Relaxed structures from a DFT study of NO adsorbed on Si-terminated hexagonal MoSi2(10-11)

They can include metastable forms and reference structures, such as a clean host or a free molecule. Learned potentials proposed many of the starting structures, and made any amorphous part.

A slab (Mo18NOSi42), relaxed in rev-vdW-DF2 with the first 27 atoms held:
62
Lattice="10.3614 0 0 -1.1248 10.3002 0 0 0 20" pbc="T T F"
Si 4.466 0.665 6
Si 9.451 2.389 6.018
Si 7.545 4.098 6
Si 2.169 5.822 6.018
Si 0.262 7.532 6
Si 5.248 9.255 6.018
Si 1.502 1.751 6.596
Si 4.58 5.184 6.596
Si 7.659 8.617 6.596
Si 7.383 1.099 7.139
Mo 5.476 2.832 7.148
Si 0.1 4.532 7.139
Mo 8.555 6.265 7.148
Si 3.179 7.965 7.139
Mo 1.273 9.699 7.148
Mo 9.818 0.487 7.717
Mo 2.536 3.92 7.717
Mo 5.614 7.354 7.717
Si 3.408 1.566 8.296
Mo 8.417 3.292 8.287
Si 6.487 4.999 8.296
Mo 1.134 6.726 8.287
Si -0.796 8.433 8.296
Mo 4.213 10.159 8.287
Si 0.491 2.657 8.839
Si 3.57 6.09 8.839
Si 6.649 9.524 8.839
Si 1.413 0.357 9.353
Si 6.348 2.097 9.429
Si 4.475 3.791 9.36
Si 9.423 5.585 9.411
Si 7.54 7.243 9.389
Si 2.154 8.961 9.425
Si 8.73 1.462 10.085
Si 1.47 4.907 10.062
Si 4.535 8.338 10.051
Mo 2.298 2.549 10.547
Mo 5.434 5.973 10.481
Mo 8.505 9.431 10.491
Si 4.279 0.83 10.596
Si 7.36 4.239 10.646
Si 0.082 7.684 10.6
Mo 9.794 3.629 11.003
Mo 6.708 0.15 11.206
Mo 2.505 7.015 11.162
Mo 5.254 3.042 11.618
Mo 8.355 6.501 11.639
Mo 1.087 9.892 11.619
Si 0.333 1.169 11.684
Si 3.449 4.72 11.704
Si 6.337 8.007 11.77
Si 3.476 9.232 12.239
Si 7.583 2.313 12.292
Si 0.4 5.771 12.273
Si 3.282 1.723 12.836
N 10.067 2.453 12.794
Si -0.867 8.61 12.842
Si 6.282 5.146 12.863
Si 4.492 6.794 12.884
Si 7.418 9.832 12.904
Si 1.239 3.479 12.995
O 8.795 2.358 13.555

A slab (Mo18NOSi42), relaxed in rev-vdW-DF2 with the first 27 atoms held:
62
Lattice="10.3614 0 0 -1.1248 10.3002 0 0 0 20" pbc="T T F"
Si 4.466 0.665 6
Si 9.451 2.389 6.018
Si 7.545 4.098 6
Si 2.169 5.822 6.018
Si 0.262 7.532 6
Si 5.248 9.255 6.018
Si 1.502 1.751 6.596
Si 4.58 5.184 6.596
Si 7.659 8.617 6.596
Si 7.383 1.099 7.139
Mo 5.476 2.832 7.148
Si 0.1 4.532 7.139
Mo 8.555 6.265 7.148
Si 3.179 7.965 7.139
Mo 1.273 9.699 7.148
Mo 9.818 0.487 7.717
Mo 2.536 3.92 7.717
Mo 5.614 7.354 7.717
Si 3.408 1.566 8.296
Mo 8.417 3.292 8.287
Si 6.487 4.999 8.296
Mo 1.134 6.726 8.287
Si -0.796 8.433 8.296
Mo 4.213 10.159 8.287
Si 0.491 2.657 8.839
Si 3.57 6.09 8.839
Si 6.649 9.524 8.839
Si 1.401 0.369 9.361
Si 6.356 2.089 9.426
Si 4.47 3.802 9.355
Si 9.442 5.538 9.438
Si 7.551 7.24 9.371
Si 2.164 8.976 9.427
Si 8.783 1.481 10.118
Si 1.468 4.918 10.081
Si 4.563 8.344 10.072
Mo 2.343 2.563 10.48
Mo 5.422 5.983 10.473
Mo 8.502 9.412 10.465
Si 4.287 0.845 10.589
Si 7.353 4.261 10.597
Si 0.066 7.71 10.595
Mo 6.753 0.174 11.238
Mo 9.795 3.665 11.161
Mo 2.496 7.076 11.156
Mo 5.222 3.074 11.592
Mo 8.339 6.494 11.622
Mo 1.06 9.917 11.605
Si 0.395 1.302 11.833
Si 3.403 4.757 11.803
Si 6.438 8.085 11.811
Si 3.469 9.279 12.24
Si 7.449 2.344 12.26
Si 0.384 5.878 12.253
Si 3.227 1.712 12.839
Si 6.283 5.176 12.826
Si 4.555 6.895 12.849
Si 9.351 8.635 12.846
Si 1.614 3.544 12.85
Si 7.575 10.237 12.895
O 8.893 2.732 13.142
N 9.686 1.424 13.298

A slab (Mo18NOSi42), relaxed in rev-vdW-DF2 with the first 27 atoms held:
62
Lattice="10.3614 0 0 -1.1248 10.3002 0 0 0 20" pbc="T T F"
Si 4.466 0.665 6
Si 9.451 2.389 6.018
Si 7.545 4.098 6
Si 2.169 5.822 6.018
Si 0.262 7.532 6
Si 5.248 9.255 6.018
Si 1.502 1.751 6.596
Si 4.58 5.184 6.596
Si 7.659 8.617 6.596
Si 7.383 1.099 7.139
Mo 5.476 2.832 7.148
Si 0.1 4.532 7.139
Mo 8.555 6.265 7.148
Si 3.179 7.965 7.139
Mo 1.273 9.699 7.148
Mo 9.818 0.487 7.717
Mo 2.536 3.92 7.717
Mo 5.614 7.354 7.717
Si 3.408 1.566 8.296
Mo 8.417 3.292 8.287
Si 6.487 4.999 8.296
Mo 1.134 6.726 8.287
Si -0.796 8.433 8.296
Mo 4.213 10.159 8.287
Si 0.491 2.657 8.839
Si 3.57 6.09 8.839
Si 6.649 9.524 8.839
Si 1.373 0.359 9.364
Si 6.338 2.111 9.416
Si 4.468 3.812 9.358
Si 9.455 5.545 9.405
Si 7.551 7.232 9.372
Si 2.156 8.944 9.437
Si 8.73 1.486 10.128
Si 1.503 4.92 10.068
Si 4.574 8.356 10.156
Mo 2.33 2.553 10.475
Mo 5.436 5.979 10.486
Si 4.216 0.807 10.556
Si 7.352 4.251 10.555
Si 0.101 7.699 10.579
Mo 8.42 9.415 10.56
Mo 9.784 3.65 11.133
Mo 6.589 0.247 11.306
Mo 2.583 7.04 11.281
Mo 5.246 3.052 11.591
Mo 8.4 6.41 11.583
Mo 1.001 9.919 11.598
Si 0.32 1.365 11.755
Si 3.356 4.641 11.802
Si 6.593 8.075 11.88
Si 0.448 5.813 12.235
Si 7.699 2.528 12.283
Si 3.243 9.25 12.402
Si 3.187 1.746 12.829
Si 6.338 5.05 12.808
Si -0.878 8.411 12.825
Si 1.445 3.442 12.859
Si 4.636 6.729 12.948
N 4.655 10.151 12.911
Si 9.254 0.047 13.083
O 5.758 7.953 13.342

A slab (Mo18NOSi42), relaxed in rev-vdW-DF2 with the first 27 atoms held:
62
Lattice="10.3614 0 0 -1.1248 10.3002 0 0 0 20" pbc="T T F"
Si 4.466 0.665 6
Si 9.451 2.389 6.018
Si 7.545 4.098 6
Si 2.169 5.822 6.018
Si 0.262 7.532 6
Si 5.248 9.255 6.018
Si 1.502 1.751 6.596
Si 4.58 5.184 6.596
Si 7.659 8.617 6.596
Si 7.383 1.099 7.139
Mo 5.476 2.832 7.148
Si 0.1 4.532 7.139
Mo 8.555 6.265 7.148
Si 3.179 7.965 7.139
Mo 1.273 9.699 7.148
Mo 9.818 0.487 7.717
Mo 2.536 3.92 7.717
Mo 5.614 7.354 7.717
Si 3.408 1.566 8.296
Mo 8.417 3.292 8.287
Si 6.487 4.999 8.296
Mo 1.134 6.726 8.287
Si -0.796 8.433 8.296
Mo 4.213 10.159 8.287
Si 0.491 2.657 8.839
Si 3.57 6.09 8.839
Si 6.649 9.524 8.839
Si 1.388 0.371 9.376
Si 6.366 2.105 9.426
Si 4.472 3.805 9.367
Si 9.433 5.537 9.43
Si 7.537 7.246 9.374
Si 2.158 8.978 9.422
Si 1.504 4.901 10.046
Si 8.771 1.472 10.08
Si 4.566 8.356 10.083
Mo 2.342 2.558 10.48
Mo 5.427 5.997 10.469
Mo 8.508 9.412 10.505
Si 4.279 0.844 10.583
Si 7.355 4.28 10.578
Si 0.082 7.685 10.611
Mo 2.518 7.076 11.148
Mo 6.71 0.218 11.177
Mo 9.789 3.617 11.171
Mo 5.25 3.059 11.603
Mo 8.328 6.463 11.649
Mo 1.069 9.932 11.614
Si 0.304 1.284 11.84
Si 3.371 4.721 11.83
Si 6.456 8.165 11.825
Si 7.663 2.453 12.226
Si 3.47 9.275 12.228
Si 0.415 5.715 12.294
Si 8.741 0.041 12.832
Si 3.236 1.741 12.832
Si 1.504 3.434 12.843
Si 6.255 5.12 12.826
Si 4.61 6.893 12.824
Si -0.845 8.945 12.999
N 9.27 7.18 13.332
O 0.123 6.55 13.78

A slab (Mo18NOSi42), relaxed in rev-vdW-DF2 with the first 27 atoms held:
62
Lattice="10.3614 0 0 -1.1248 10.3002 0 0 0 20" pbc="T T F"
Si 4.466 0.665 6
Si 9.451 2.389 6.018
Si 7.545 4.098 6
Si 2.169 5.822 6.018
Si 0.262 7.532 6
Si 5.248 9.255 6.018
Si 1.502 1.751 6.596
Si 4.58 5.184 6.596
Si 7.659 8.617 6.596
Si 7.383 1.099 7.139
Mo 5.476 2.832 7.148
Si 0.1 4.532 7.139
Mo 8.555 6.265 7.148
Si 3.179 7.965 7.139
Mo 1.273 9.699 7.148
Mo 9.818 0.487 7.717
Mo 2.536 3.92 7.717
Mo 5.614 7.354 7.717
Si 3.408 1.566 8.296
Mo 8.417 3.292 8.287
Si 6.487 4.999 8.296
Mo 1.134 6.726 8.287
Si -0.796 8.433 8.296
Mo 4.213 10.159 8.287
Si 0.491 2.657 8.839
Si 3.57 6.09 8.839
Si 6.649 9.524 8.839
Si 4.467 3.807 9.349
Si 1.389 0.37 9.372
Si 6.355 2.074 9.405
Si 9.449 5.548 9.426
Si 7.543 7.232 9.399
Si 2.163 8.957 9.43
Si 8.772 1.496 10.12
Si 1.479 4.92 10.072
Si 4.583 8.353 10.1
Mo 2.308 2.563 10.495
Si 7.313 4.231 10.493
Mo 5.447 5.98 10.483
Mo 8.486 9.421 10.501
Si 4.258 0.815 10.568
Si 0.093 7.71 10.596
Mo 6.713 0.196 11.202
Mo 9.765 3.682 11.196
Mo 2.546 7.052 11.19
Mo 5.208 3.015 11.568
Mo 1.045 9.92 11.606
Mo 8.413 6.417 11.687
Si 3.333 4.679 11.814
Si 0.307 1.294 11.876
Si 6.501 8.153 11.855
Si 7.529 2.469 12.28
Si 0.508 5.884 12.266
Si 3.446 9.315 12.257
Si 3.218 1.703 12.82
Si 9.391 8.615 12.837
Si 8.789 0.069 12.862
Si 1.495 3.46 12.877
Si 5.954 4.928 12.887
Si 4.656 6.915 12.863
N 7.74 5.083 13.15
O 8.43 3.746 13.193
